Relaxed structures: Ta2Nb9

One point defect at a time was put into Ta2Nb9: Nb vacancy (site 3 of 5); Nb vacancy (site 4 of 5). The perfect cell has 33 atoms. Its lattice was held, and the atoms relaxed.

Ta2Nb9 (C2/m), relaxed in r2SCAN+rVV10:
{"group": "C2/m", "cell": {"a": 13.547, "b": 4.664, "c": 7.164, "beta": 119.68}, "sites": [["Nb", "2a", 0, 0, 0], ["Nb", "4i", 0.0445, 0.5, 0.7253], ["Nb", "4i", 0.0906, 0, 0.455], ["Nb", "4i", 0.1354, 0.5, 0.1793], ["Nb", "4i", 0.1826, 0, 0.9062], ["Ta", "4i", 0.2282, 0.5, 0.6348]]}

A neutral Nb vacancy (site 3 of 5) in Ta2Nb9 (C2/m), 33-atom cell, relaxed in r2SCAN:
32
Lattice="3.5683 0 -6.2371 6.8096 -7.0067 -0.0058 -6.8096 -7.0067 0.0058" pbc="T T T"
Nb 0.675 -9.229 -5.692
Nb 7.596 -7.007 -5.652
Nb 0.675 -4.784 -5.692
Nb 4.777 -7.007 -5.173
Nb 4.735 -11.662 -5.092
Nb 4.735 -2.351 -5.092
Nb 2.001 -11.699 -4.53
Nb 2.012 -7.007 -4.462
Nb 2.001 -2.315 -4.53
Ta 6.018 -9.358 -3.986
Ta -0.873 -7.007 -3.97
Ta 6.018 -4.656 -3.986
Nb 3.147 -9.338 -3.407
Nb 3.147 -4.676 -3.407
Nb -3.63 -7.007 -3.253
Nb 7.19 -7.007 -2.896
Nb 0.379 -9.31 -2.83
Nb 0.379 -4.704 -2.83
Ta -2.367 -9.396 -2.307
Ta 4.437 -7.007 -2.263
Ta -2.367 -4.617 -2.307
Nb 1.626 -11.749 -1.68
Nb 1.567 -7.007 -1.709
Nb 1.626 -2.264 -1.68
Nb -1.175 -11.691 -1.112
Nb -1.356 -7.007 -1.081
Nb -1.175 -2.322 -1.112
Nb 2.838 -9.357 -0.594
Nb 2.838 -4.656 -0.594
Nb -0.028 -9.332 -0.02
Nb -6.71 -7.007 -0.015
Nb -0.028 -4.681 -0.02

A neutral Nb vacancy (site 3 of 5) in Ta2Nb9 (C2/m), 33-atom cell, relaxed in PBEsol:
32
Lattice="3.5155 0 -6.2066 6.7087 -6.9553 -0.0058 -6.7087 -6.9553 0.0058" pbc="T T T"
Nb 0.677 -9.174 -5.664
Nb 0.677 -4.736 -5.664
Nb 7.482 -6.955 -5.622
Nb 4.669 -11.581 -5.068
Nb 4.698 -6.955 -5.137
Nb 4.669 -2.33 -5.068
Nb 1.971 -11.612 -4.514
Nb 1.983 -6.955 -4.459
Nb 1.971 -2.298 -4.514
Ta 5.928 -9.288 -3.963
Ta -0.847 -6.955 -3.962
Ta 5.928 -4.623 -3.963
Nb 3.096 -9.273 -3.388
Nb 3.096 -4.637 -3.388
Nb -3.581 -6.955 -3.259
Nb 7.083 -6.955 -2.869
Nb 0.378 -9.242 -2.817
Nb 0.378 -4.668 -2.817
Ta -2.339 -9.314 -2.29
Ta -2.339 -4.596 -2.29
Ta 4.369 -6.955 -2.247
Nb 1.593 -11.655 -1.67
Nb 1.544 -6.955 -1.7
Nb 1.593 -2.255 -1.67
Nb -1.167 -11.597 -1.106
Nb -1.323 -6.955 -1.083
Nb -1.167 -2.313 -1.106
Nb 2.79 -9.289 -0.585
Nb 2.79 -4.622 -0.585
Nb -0.018 -9.267 -0.019
Nb -6.611 -6.955 -0.013
Nb -0.018 -4.644 -0.019

A neutral Nb vacancy (site 3 of 5) in Ta2Nb9 (C2/m), 33-atom cell, relaxed in r2SCAN+rVV10:
32
Lattice="3.5457 0 -6.2247 6.7735 -6.9959 -0.0017 -6.7735 -6.9959 0.0017" pbc="T T T"
Nb 0.666 -9.211 -5.683
Nb 0.666 -4.781 -5.683
Nb 7.555 -6.996 -5.638
Nb 4.747 -6.996 -5.162
Nb 4.706 -11.644 -5.079
Nb 4.706 -2.348 -5.079
Nb 1.988 -11.68 -4.523
Nb 2 -6.996 -4.455
Nb 1.988 -2.312 -4.523
Ta 5.984 -9.343 -3.977
Ta -0.869 -6.996 -3.971
Ta 5.984 -4.648 -3.977
Nb 3.127 -9.323 -3.398
Nb 3.127 -4.669 -3.398
Nb -3.616 -6.996 -3.241
Nb 7.15 -6.996 -2.888
Nb 0.377 -9.295 -2.825
Nb 0.377 -4.697 -2.825
Ta -2.356 -9.382 -2.303
Ta 4.413 -6.996 -2.256
Ta -2.356 -4.609 -2.303
Nb 1.616 -11.733 -1.676
Nb 1.555 -6.996 -1.704
Nb 1.616 -2.259 -1.676
Nb -1.17 -11.673 -1.112
Nb -1.357 -6.996 -1.081
Nb -1.17 -2.319 -1.112
Nb 2.822 -9.34 -0.591
Nb 2.822 -4.652 -0.591
Nb -0.027 -9.317 -0.02
Nb -6.664 -6.996 -0.018
Nb -0.027 -4.674 -0.02

A neutral Nb vacancy (site 4 of 5) in Ta2Nb9 (C2/m), 33-atom cell, relaxed in r2SCAN:
32
Lattice="3.5683 0 -6.2371 6.8096 -7.0067 -0.0058 -6.8096 -7.0067 0.0058" pbc="T T T"
Nb 7.528 -7.007 -5.688
Nb 0.721 -9.372 -5.62
Nb 0.721 -4.641 -5.62
Nb 4.79 -11.712 -5.12
Nb 4.78 -7.007 -5.083
Nb 4.79 -2.301 -5.12
Nb 1.976 -7.007 -4.607
Nb 2.014 -11.673 -4.538
Nb 2.014 -2.341 -4.538
Ta 5.923 -9.348 -3.951
Ta 5.923 -4.666 -3.951
Ta -0.835 -7.007 -3.868
Nb -3.665 -7.007 -3.463
Nb 3.169 -9.33 -3.396
Nb 3.169 -4.683 -3.396
Nb 0.426 -9.369 -2.862
Nb 0.426 -4.644 -2.862
Nb 7.208 -7.007 -2.795
Ta 4.38 -7.007 -2.284
Ta -2.348 -9.252 -2.245
Ta -2.348 -4.761 -2.245
Nb 1.615 -11.689 -1.694
Nb 1.494 -7.007 -1.687
Nb 1.615 -2.324 -1.694
Nb -1.208 -11.663 -1.115
Nb -1.208 -2.351 -1.115
Nb 2.794 -9.339 -0.593
Nb -3.85 -7.007 -0.601
Nb 2.794 -4.674 -0.593
Nb -0.051 -9.261 -0.046
Nb -6.782 -7.007 0.002
Nb -0.051 -4.753 -0.046

A neutral Nb vacancy (site 4 of 5) in Ta2Nb9 (C2/m), 33-atom cell, relaxed in PBEsol:
32
Lattice="3.5155 0 -6.2066 6.7087 -6.9553 -0.0058 -6.7087 -6.9553 0.0058" pbc="T T T"
Nb -3.168 -6.955 -6.199
Nb 7.418 -6.955 -5.662
Nb 0.715 -9.293 -5.599
Nb 0.715 -4.618 -5.599
Nb 4.717 -11.624 -5.093
Nb 4.713 -6.955 -5.064
Nb 4.717 -2.287 -5.093
Nb 1.953 -6.955 -4.583
Nb 1.987 -11.584 -4.517
Nb 1.987 -2.326 -4.517
Ta 5.842 -9.281 -3.936
Ta -0.824 -6.955 -3.857
Ta 5.842 -4.629 -3.936
Nb 3.121 -9.259 -3.379
Nb -3.614 -6.955 -3.432
Nb 3.121 -4.651 -3.379
Nb 0.419 -9.293 -2.844
Nb 7.108 -6.955 -2.789
Nb 0.419 -4.618 -2.844
Ta 4.313 -6.955 -2.275
Ta -2.322 -9.19 -2.232
Ta -2.322 -4.72 -2.232
Nb 1.581 -11.598 -1.683
Nb 1.468 -6.955 -1.679
Nb 1.581 -2.312 -1.683
Nb -1.191 -11.576 -1.113
Nb -1.191 -2.335 -1.113
Nb 2.758 -9.276 -0.59
Nb -3.807 -6.955 -0.594
Nb 2.758 -4.635 -0.59
Nb -0.043 -9.201 -0.04
Nb -0.043 -4.71 -0.04

A neutral Nb vacancy (site 4 of 5) in Ta2Nb9 (C2/m), 33-atom cell, relaxed in r2SCAN+rVV10:
32
Lattice="3.5457 0 -6.2247 6.7735 -6.9959 -0.0017 -6.7735 -6.9959 0.0017" pbc="T T T"
Nb 7.483 -6.996 -5.676
Nb 0.713 -9.359 -5.611
Nb 0.713 -4.633 -5.611
Nb 4.761 -11.694 -5.11
Nb 4.752 -6.996 -5.069
Nb 4.761 -2.298 -5.11
Nb 1.966 -6.996 -4.606
Nb 2.002 -11.655 -4.531
Nb 2.002 -2.337 -4.531
Ta 5.889 -9.333 -3.94
Ta -0.833 -6.996 -3.854
Ta 5.889 -4.659 -3.94
Nb -3.648 -6.996 -3.46
Nb 3.149 -9.316 -3.386
Nb 3.149 -4.676 -3.386
Nb 0.423 -9.356 -2.857
Nb 0.423 -4.636 -2.857
Nb 7.17 -6.996 -2.786
Ta 4.352 -6.996 -2.277
Ta -2.336 -9.235 -2.242
Ta -2.336 -4.757 -2.242
Nb 1.604 -11.672 -1.691
Nb 1.474 -6.996 -1.681
Nb 1.604 -2.32 -1.691
Nb -1.202 -11.648 -1.116
Nb -1.202 -2.344 -1.116
Nb 2.779 -9.325 -0.59
Nb -3.82 -6.996 -0.603
Nb 2.779 -4.667 -0.59
Nb -0.053 -9.242 -0.046
Nb -6.743 -6.996 -0.003
Nb -0.053 -4.749 -0.046
